Relaxed structures from a DFT study of HfCp2Me2 adsorbed on amorphous SiO2 with 4.1 Si-CH3 per nm²

They can include metastable forms and reference structures, such as a clean host or a free molecule. Learned potentials proposed many of the starting structures, and made any amorphous part.

A slab (C18H40HfO54Si29), relaxed in r2SCAN+rVV10 with the first 34 atoms held:
142
Lattice="12.0481 0 0 -0.1842 12.0409 0 0 0 32" pbc="T T F"
H 6.495 8.504 5
H 1.397 2.37 5.221
H 5.891 4.253 5.189
H 11.44 11.547 5.236
O 0.269 11.591 5.618
O 0.771 2.226 5.933
O 8.161 3.645 6.092
H 10.633 4.226 6.212
Si 6.606 3.958 6.436
Si 6.571 8.685 6.449
Si 0.771 0.764 6.654
O 7.192 10.182 6.744
H 2.94 4.14 6.884
Si 9.444 3.98 7.027
O 5.941 2.668 7.147
O 7.549 7.546 7.092
O 5.076 8.57 7.086
O 2.237 0.405 7.21
O 6.488 5.182 7.481
O 9.145 0.083 7.704
O 11.695 0.874 7.784
O 9.067 5.368 7.81
O 3.884 10.753 7.875
O 9.703 2.679 7.951
Si 7.654 6.183 7.968
Si 7.948 10.878 8
Si 3.326 0.06 8.346
Si 10.2 1.178 8.301
Si 4.285 9.267 8.312
O 8.806 9.659 8.647
O 2.967 8.441 8.835
O 6.863 11.426 9.101
O 5.329 9.28 9.562
O 2.308 11.819 9.685
Si 2.994 4.305 8.335
O 2.984 5.9 8.476
O 4.468 1.165 8.659
Si 5.355 2.519 8.665
O 4.363 3.745 8.985
O 1.774 3.631 9.169
O 7.333 6.457 9.528
Si 2.848 7.03 9.593
O 6.513 2.624 9.811
O 10.332 1.086 9.902
Si 9.226 9.487 10.203
O 1.42 6.818 10.338
O 10.703 10.055 10.439
O 11.707 3.269 10.586
O 4.15 7.024 10.577
Si 1.278 3.341 10.687
O 9.048 7.976 10.716
Si 7.105 11.454 10.71
O 9.014 3.141 10.821
Si 10.437 2.332 10.937
Si 4.985 8.392 10.911
Si 7.567 2.408 11.026
Si 7.71 7.089 10.965
Si 2.027 0.325 11.129
O 7.917 0.84 11.067
O 8.205 10.357 11.092
O 1.979 1.959 11.212
O 0.34 11.865 11.361
O 6.426 7.96 11.513
O 1.655 4.597 11.681
O 5.884 11.21 11.741
Si 1.169 6.158 11.806
O 3.965 9.244 11.835
Si 11.455 10.619 11.752
O 8.07 5.996 12.077
O 0.336 9.369 12.19
O 2.801 11.67 12.244
O 10.727 1.774 12.412
O 11.722 6.211 12.446
O 7.043 2.725 12.534
O 1.956 7.206 12.793
Si 3.389 10.309 12.911
O 10.412 11.201 12.867
H 10.39 4.315 13.192
H 8.904 3.459 13.303
Si 1.163 8.552 13.315
Si 6.004 11.184 13.401
Si 10.309 0.659 13.514
Si 8.568 5.854 13.634
H 8.319 10.322 13.655
O 8.744 0.971 13.847
C 9.467 4.249 13.768
H 7.096 9.067 13.768
O 6.196 0.669 13.917
Si 7.335 1.812 13.894
O 2.275 9.584 13.852
O 4.571 10.645 13.936
Si 11.326 6.655 14.008
O 9.735 6.967 14.004
C 7.331 10.096 14.045
O 0.068 8.05 14.388
H 6.299 5.443 14.476
H 6.725 7.146 14.593
C 7.107 6.131 14.729
H 0.339 0.722 14.816
H 9.72 3.966 14.788
H -0.052 4.4 14.854
C 11.322 0.828 15.035
H 7.355 10.167 15.135
C 11.958 5.419 15.235
H 11.171 1.801 15.508
C 7.088 2.751 15.453
H 6.064 3.131 15.476
H 0.923 5.713 15.516
H 4.364 0.75 15.619
H 7.764 3.579 15.633
H 3.798 8.969 15.741
H 2.19 11.005 15.734
H 11.057 0.059 15.763
H 7.346 6.009 15.787
H 11.356 5.42 16.147
H 7.187 2.034 16.273
C 3.691 0.607 16.451
C 2.461 11.701 16.512
H 6.397 11.724 16.594
C 3.992 8.845 16.794
H 6.213 8.864 16.898
C 5.265 8.783 17.406
C 3.728 1.293 17.688
H 1.946 8.724 17.669
C 6.216 11.639 17.671
C 3.015 8.718 17.815
C 1.854 11.8 17.789
H 4.437 2.058 17.966
H 6.528 0.603 18.09
H 7.004 11.004 18.09
H 1.023 11.21 18.145
Hf 4.148 10.915 18.174
C 2.703 0.779 18.51
C 5.078 8.638 18.797
C 3.688 8.593 19.051
H 2.485 1.086 19.52
H 5.857 8.604 19.542
H 3.227 8.505 20.022
C 4.284 11.315 20.377
H 4.717 0.325 20.561
H 5.068 10.704 20.837
H 3.36 11.111 20.929

A slab (C18H40HfO54Si29), relaxed in r2SCAN+rVV10 with the first 34 atoms held:
142
Lattice="12.0481 0 0 -0.1842 12.0409 0 0 0 32" pbc="T T F"
H 6.495 8.504 5
H 1.397 2.37 5.221
H 5.891 4.253 5.189
H 11.44 11.547 5.236
O 0.269 11.591 5.618
O 0.771 2.226 5.933
O 8.161 3.645 6.092
H 10.633 4.226 6.212
Si 6.606 3.958 6.436
Si 6.571 8.685 6.449
Si 0.771 0.764 6.654
O 7.192 10.182 6.744
H 2.94 4.14 6.884
Si 9.444 3.98 7.027
O 5.941 2.668 7.147
O 7.549 7.546 7.092
O 5.076 8.57 7.086
O 2.237 0.405 7.21
O 6.488 5.182 7.481
O 9.145 0.083 7.704
O 11.695 0.874 7.784
O 9.067 5.368 7.81
O 3.884 10.753 7.875
O 9.703 2.679 7.951
Si 7.654 6.183 7.968
Si 7.948 10.878 8
Si 3.326 0.06 8.346
Si 10.2 1.178 8.301
Si 4.285 9.267 8.312
O 8.806 9.659 8.647
O 2.967 8.441 8.835
O 6.863 11.426 9.101
O 5.329 9.28 9.562
O 2.308 11.819 9.685
Si 2.994 4.305 8.335
O 2.985 5.899 8.476
O 4.468 1.165 8.658
Si 5.355 2.519 8.666
O 4.363 3.744 8.985
O 1.774 3.631 9.171
O 7.334 6.454 9.529
Si 2.848 7.029 9.592
O 6.511 2.623 9.815
O 10.331 1.086 9.902
Si 9.224 9.486 10.203
O 1.421 6.816 10.338
O 10.701 10.053 10.44
O 11.706 3.268 10.588
O 4.149 7.024 10.577
Si 1.277 3.34 10.688
O 9.047 7.975 10.716
Si 7.104 11.454 10.71
O 9.013 3.14 10.825
Si 10.435 2.331 10.938
Si 4.986 8.39 10.91
Si 7.567 2.406 11.03
Si 7.71 7.086 10.966
Si 2.025 0.324 11.129
O 7.919 0.839 11.065
O 8.203 10.355 11.092
O 1.977 1.958 11.212
O 0.339 11.863 11.358
O 6.426 7.957 11.513
O 1.653 4.596 11.682
O 5.883 11.214 11.743
Si 1.169 6.157 11.806
O 3.969 9.244 11.836
Si 11.454 10.618 11.752
O 8.071 5.993 12.076
O 0.336 9.367 12.19
O 2.798 11.668 12.243
O 10.727 1.77 12.412
O 11.722 6.21 12.447
O 7.043 2.72 12.539
O 1.955 7.205 12.793
Si 3.388 10.308 12.911
O 10.413 11.198 12.869
H 10.394 4.311 13.191
H 8.91 3.45 13.307
Si 1.161 8.55 13.315
Si 6.002 11.184 13.403
Si 10.31 0.655 13.515
Si 8.568 5.847 13.634
H 8.314 10.312 13.637
O 8.743 0.964 13.846
C 9.471 4.243 13.768
H 7.088 9.063 13.779
O 2.274 9.582 13.85
O 6.195 0.666 13.926
Si 7.336 1.807 13.899
O 4.568 10.646 13.937
Si 11.326 6.652 14.009
O 9.733 6.96 14.007
C 7.33 10.094 14.043
O 0.066 8.048 14.388
H 6.304 5.415 14.473
H 6.709 7.123 14.583
C 7.103 6.114 14.725
H 0.339 0.724 14.818
H 9.726 3.965 14.789
H -0.049 4.398 14.853
C 11.322 0.826 15.037
H 7.37 10.177 15.131
C 11.962 5.417 15.234
H 11.167 1.796 15.513
C 7.098 2.739 15.463
H 6.077 3.127 15.493
H 0.928 5.711 15.511
H 4.346 0.72 15.696
H 7.781 3.56 15.651
H 3.786 8.93 15.685
H 11.06 0.053 15.763
H 7.341 6 15.784
H 2.192 10.949 15.761
H 11.364 5.417 16.149
H 7.193 2.014 16.276
C 3.683 0.536 16.529
C 2.465 11.616 16.563
H 6.4 11.671 16.594
C 4.01 8.766 16.727
H 6.233 8.808 16.773
C 5.3 8.698 17.301
H 1.99 8.584 17.649
C 6.233 11.555 17.671
C 3.727 1.172 17.792
C 3.063 8.589 17.768
C 1.874 11.655 17.851
H 6.541 0.509 18.115
H 4.43 1.935 18.092
H 7.031 10.916 18.061
Hf 4.181 10.786 18.175
H 1.055 11.039 18.194
C 2.719 0.612 18.605
C 5.152 8.499 18.69
C 3.77 8.425 18.979
H 5.951 8.448 19.413
H 2.51 0.876 19.629
H 3.335 8.297 19.958
C 4.352 11.096 20.389
H 4.774 0.101 20.614
H 5.15 10.476 20.809
H 3.439 10.855 20.947

A slab (C18H40HfO54Si29), relaxed in r2SCAN+rVV10 with the first 34 atoms held:
142
Lattice="12.0481 0 0 -0.1842 12.0409 0 0 0 32" pbc="T T F"
H 6.495 8.504 5
H 1.397 2.37 5.221
H 5.891 4.253 5.189
H 11.44 11.547 5.236
O 0.269 11.591 5.618
O 0.771 2.226 5.933
O 8.161 3.645 6.092
H 10.633 4.226 6.212
Si 6.606 3.958 6.436
Si 6.571 8.685 6.449
Si 0.771 0.764 6.654
O 7.192 10.182 6.744
H 2.94 4.14 6.884
Si 9.444 3.98 7.027
O 5.941 2.668 7.147
O 7.549 7.546 7.092
O 5.076 8.57 7.086
O 2.237 0.405 7.21
O 6.488 5.182 7.481
O 9.145 0.083 7.704
O 11.695 0.874 7.784
O 9.067 5.368 7.81
O 3.884 10.753 7.875
O 9.703 2.679 7.951
Si 7.654 6.183 7.968
Si 7.948 10.878 8
Si 3.326 0.06 8.346
Si 10.2 1.178 8.301
Si 4.285 9.267 8.312
O 8.806 9.659 8.647
O 2.967 8.441 8.835
O 6.863 11.426 9.101
O 5.329 9.28 9.562
O 2.308 11.819 9.685
Si 2.995 4.305 8.335
O 2.983 5.899 8.479
O 4.468 1.165 8.658
Si 5.354 2.519 8.664
O 4.365 3.747 8.984
O 1.779 3.626 9.171
O 7.333 6.452 9.528
Si 2.847 7.03 9.594
O 6.513 2.624 9.809
O 10.331 1.087 9.901
Si 9.226 9.486 10.204
O 1.42 6.817 10.341
O 10.705 10.046 10.447
O 11.71 3.27 10.582
O 4.147 7.027 10.579
Si 1.281 3.338 10.689
O 9.045 7.975 10.714
Si 7.107 11.455 10.709
O 9.014 3.143 10.819
Si 10.439 2.336 10.932
Si 4.984 8.393 10.913
Si 7.569 2.409 11.021
Si 7.709 7.086 10.964
Si 2.027 0.32 11.132
O 7.918 0.841 11.065
O 8.206 10.357 11.093
O 1.979 1.954 11.216
O 0.34 11.86 11.357
O 6.426 7.956 11.511
O 1.659 4.595 11.681
O 5.883 11.215 11.737
Si 1.172 6.155 11.809
O 3.975 9.245 11.849
Si 11.457 10.616 11.758
O 8.071 5.992 12.075
O 0.339 9.37 12.207
O 2.797 11.659 12.247
O 10.73 1.778 12.406
O 7.04 2.725 12.529
O 11.726 6.201 12.451
O 1.957 7.204 12.797
Si 3.386 10.303 12.929
O 10.414 11.204 12.869
H 10.394 4.31 13.206
H 8.905 3.459 13.292
Si 1.167 8.548 13.329
Si 6.005 11.177 13.394
Si 10.316 0.664 13.51
Si 8.569 5.852 13.633
H 7.131 9.069 13.656
H 8.326 10.351 13.723
O 8.748 0.973 13.838
C 9.463 4.243 13.771
O 6.207 0.663 13.917
Si 7.341 1.812 13.884
O 2.281 9.573 13.871
O 4.572 10.654 13.945
Si 11.329 6.645 14.012
O 9.738 6.96 14.003
C 7.322 10.075 14.032
O 0.071 8.036 14.396
H 6.297 5.449 14.474
H 6.733 7.152 14.582
C 7.107 6.136 14.724
H 0.345 0.773 14.804
H 9.702 3.955 14.792
H -0.06 4.385 14.862
C 11.325 0.847 15.027
H 7.274 10.049 15.124
H 4 0.856 15.164
C 11.952 5.404 15.24
C 7.102 2.747 15.45
H 11.153 1.81 15.512
H 0.918 5.695 15.522
H 6.043 2.995 15.554
H 7.677 3.659 15.562
H 11.09 0.062 15.748
H 7.348 6.02 15.783
C 3.253 0.927 15.941
H 2.305 10.877 16.08
H 6.25 0.01 16.224
H 11.35 5.41 16.152
H 7.358 2.081 16.278
C 2.278 11.895 16.434
H 3.324 3.073 16.531
C 2.889 2.093 16.651
H 4.487 9.937 16.652
C 5.823 11.634 17.188
C 1.618 0.366 17.445
C 4.978 10.518 17.418
C 1.886 1.745 17.584
H 0.726 11.839 18.029
Hf 3.984 0.505 18.292
H 1.436 2.408 18.307
H 5.436 2.989 18.273
C 6.458 0.064 18.444
H 7.104 0.911 18.612
C 4.895 10.319 18.812
C 4.783 2.481 18.992
H 3.964 3.172 19.219
H 4.307 9.566 19.314
C 5.692 11.301 19.444
H 5.368 2.349 19.909
H 2.166 11.069 20.138
C 2.682 12.035 20.167
H 2.103 0.752 20.376
H 5.808 11.43 20.509
H 3.36 12.002 21.025

A slab (C18H40HfO54Si29), relaxed in r2SCAN+rVV10 with the first 34 atoms held:
142
Lattice="12.0481 0 0 -0.1842 12.0409 0 0 0 32" pbc="T T F"
H 6.495 8.504 5
H 1.397 2.37 5.221
H 5.891 4.253 5.189
H 11.44 11.547 5.236
O 0.269 11.591 5.618
O 0.771 2.226 5.933
O 8.161 3.645 6.092
H 10.633 4.226 6.212
Si 6.606 3.958 6.436
Si 6.571 8.685 6.449
Si 0.771 0.764 6.654
O 7.192 10.182 6.744
H 2.94 4.14 6.884
Si 9.444 3.98 7.027
O 5.941 2.668 7.147
O 7.549 7.546 7.092
O 5.076 8.57 7.086
O 2.237 0.405 7.21
O 6.488 5.182 7.481
O 9.145 0.083 7.704
O 11.695 0.874 7.784
O 9.067 5.368 7.81
O 3.884 10.753 7.875
O 9.703 2.679 7.951
Si 7.654 6.183 7.968
Si 7.948 10.878 8
Si 3.326 0.06 8.346
Si 10.2 1.178 8.301
Si 4.285 9.267 8.312
O 8.806 9.659 8.647
O 2.967 8.441 8.835
O 6.863 11.426 9.101
O 5.329 9.28 9.562
O 2.308 11.819 9.685
Si 2.995 4.305 8.335
O 2.989 5.899 8.477
O 4.469 1.165 8.659
Si 5.355 2.519 8.665
O 4.365 3.745 8.985
O 1.778 3.63 9.174
O 7.325 6.464 9.523
Si 2.851 7.03 9.593
O 6.514 2.628 9.81
O 10.327 1.082 9.901
Si 9.228 9.488 10.203
O 1.423 6.817 10.337
O 10.709 10.044 10.443
O 11.712 3.258 10.586
O 4.151 7.026 10.579
Si 1.282 3.337 10.691
O 9.045 7.978 10.715
Si 7.103 11.455 10.71
O 9.017 3.14 10.82
Si 10.438 2.327 10.935
Si 4.985 8.395 10.915
Si 7.568 2.412 11.025
Si 7.708 7.089 10.959
Si 2.028 0.321 11.132
O 7.911 0.842 11.069
O 8.21 10.363 11.09
O 1.987 1.956 11.218
O 0.334 11.874 11.351
O 6.427 7.957 11.517
O 1.647 4.597 11.684
Si 11.464 10.619 11.749
O 5.881 11.208 11.739
Si 1.162 6.159 11.803
O 3.971 9.238 11.854
O 8.078 5.977 12.048
O 0.368 9.387 12.189
O 2.787 11.652 12.251
O 10.725 1.767 12.41
O 11.706 6.221 12.421
O 7.046 2.734 12.533
O 1.945 7.201 12.799
Si 3.384 10.298 12.933
O 10.419 11.194 12.867
H 10.394 4.305 13.174
H 8.923 3.424 13.307
Si 1.162 8.551 13.326
Si 5.998 11.195 13.4
Si 10.304 0.651 13.507
Si 8.565 5.828 13.607
H 8.315 10.331 13.599
O 8.738 0.961 13.837
C 9.474 4.231 13.754
H 7.1 9.087 13.827
O 6.184 0.681 13.909
Si 7.333 1.811 13.887
O 2.281 9.567 13.882
O 4.575 10.643 13.945
Si 11.316 6.651 13.989
O 9.718 6.944 13.999
C 7.345 10.129 14.044
H 6.273 5.412 14.361
O 0.034 8.058 14.368
H 6.707 7.111 14.534
C 7.074 6.09 14.664
H 0.326 0.717 14.807
H 9.735 3.974 14.779
H 11.957 4.385 14.822
C 11.311 0.826 15.033
H 3.962 7.259 15.057
H 7.419 10.245 15.128
C -0.064 5.41 15.185
H 0.978 5.674 15.381
H 11.159 1.8 15.501
C 7.111 2.746 15.453
H 6.097 3.151 15.482
H 7.807 3.556 15.642
H 7.272 5.939 15.725
H 11.045 0.056 15.76
C 3.454 6.882 15.932
H 5.365 9.161 15.867
H 4.262 4.818 16.135
H 11.462 5.453 16.143
H 7.19 2.028 16.273
C 3.594 5.589 16.485
H 2.164 8.597 16.529
C 2.499 7.588 16.71
C 5.523 9.118 16.933
H 7.398 7.936 17.149
H 6.446 5.208 17.546
C 2.738 5.497 17.604
C 6.59 8.486 17.608
C 2.056 6.727 17.739
H 3.776 10.264 17.707
C 4.675 9.701 17.908
Hf 4.477 7.237 18.19
H 2.646 4.646 18.263
C 5.918 5.534 18.448
H 1.345 6.974 18.512
H 5.363 4.661 18.81
C 6.403 8.677 18.997
H 6.682 5.773 19.195
C 5.227 9.434 19.182
H 7.033 8.285 19.78
H 4.809 9.732 20.13
C 3.667 7.131 20.277
H 3.195 6.16 20.459
H 2.922 7.897 20.52
H 4.483 7.246 20.999

A slab (C6H24O54Si29), relaxed in r2SCAN+rVV10 with the first 34 atoms held:
113
Lattice="12.0481 0 0 -0.1842 12.0409 0 0 0 28" pbc="T T F"
H 6.495 8.504 5
H 1.397 2.37 5.221
H 5.891 4.253 5.189
H 11.44 11.547 5.236
O 0.269 11.591 5.618
O 0.771 2.226 5.933
O 8.161 3.645 6.092
H 10.633 4.226 6.212
Si 6.606 3.958 6.436
Si 6.571 8.685 6.449
Si 0.771 0.764 6.654
O 7.192 10.182 6.744
H 2.94 4.14 6.884
Si 9.444 3.98 7.027
O 5.941 2.668 7.147
O 7.549 7.546 7.092
O 5.076 8.57 7.086
O 2.237 0.405 7.21
O 6.488 5.182 7.481
O 9.145 0.083 7.704
O 11.695 0.874 7.784
O 9.067 5.368 7.81
O 3.884 10.753 7.875
O 9.703 2.679 7.951
Si 7.654 6.183 7.968
Si 7.948 10.878 8
Si 3.326 0.06 8.346
Si 10.2 1.178 8.301
Si 4.285 9.267 8.312
O 8.806 9.659 8.647
O 2.967 8.441 8.835
O 6.863 11.426 9.101
O 5.329 9.28 9.562
O 2.308 11.819 9.685
Si 2.997 4.306 8.335
O 2.989 5.9 8.479
O 4.468 1.165 8.658
Si 5.356 2.518 8.666
O 4.366 3.745 8.985
O 1.779 3.63 9.172
O 7.331 6.454 9.527
Si 2.849 7.031 9.594
O 6.513 2.622 9.813
O 10.333 1.086 9.901
Si 9.224 9.485 10.204
O 1.421 6.817 10.338
O 10.703 10.048 10.439
O 11.709 3.271 10.582
O 4.147 7.028 10.582
Si 1.28 3.34 10.688
O 9.044 7.974 10.715
Si 7.104 11.454 10.711
O 9.016 3.141 10.82
Si 10.44 2.333 10.932
Si 4.982 8.397 10.916
Si 7.571 2.406 11.025
Si 7.705 7.088 10.963
Si 2.027 0.32 11.131
O 7.923 0.839 11.065
O 8.204 10.355 11.093
O 1.976 1.955 11.215
O 0.339 11.86 11.355
O 6.424 7.959 11.513
O 1.653 4.596 11.683
Si 11.458 10.613 11.749
O 5.884 11.219 11.743
Si 1.169 6.158 11.806
O 3.97 9.248 11.848
O 8.065 5.99 12.071
O 0.337 9.364 12.193
O 2.794 11.663 12.247
O 10.735 1.774 12.406
O 11.718 6.208 12.439
O 7.051 2.722 12.536
O 1.951 7.203 12.798
Si 3.384 10.307 12.932
O 10.415 11.197 12.864
H 10.396 4.316 13.173
H 8.918 3.448 13.292
Si 1.164 8.553 13.324
Si 5.997 11.186 13.405
Si 10.32 0.656 13.504
Si 8.569 5.843 13.625
H 7.116 9.071 13.699
H 8.319 10.348 13.71
O 8.759 0.971 13.849
C 9.476 4.242 13.753
O 6.211 0.667 13.929
Si 7.347 1.807 13.892
O 2.269 9.583 13.865
O 4.568 10.655 13.945
Si 11.322 6.653 14
O 9.729 6.958 14
C 7.319 10.086 14.042
O 0.059 8.045 14.386
H 6.298 5.429 14.459
H 6.736 7.129 14.601
C 7.109 6.11 14.723
H 0.356 0.712 14.785
H 9.736 3.962 14.772
H -0.05 4.396 14.833
C 11.343 0.827 15.02
H 7.291 10.091 15.135
C 11.955 5.411 15.223
H 11.201 1.803 15.486
C 7.12 2.746 15.456
H 6.101 3.137 15.491
H 0.918 5.708 15.507
H 7.807 3.564 15.635
H 11.081 0.06 15.751
H 7.351 5.971 15.778
H 11.352 5.404 16.133
H 7.218 2.028 16.274
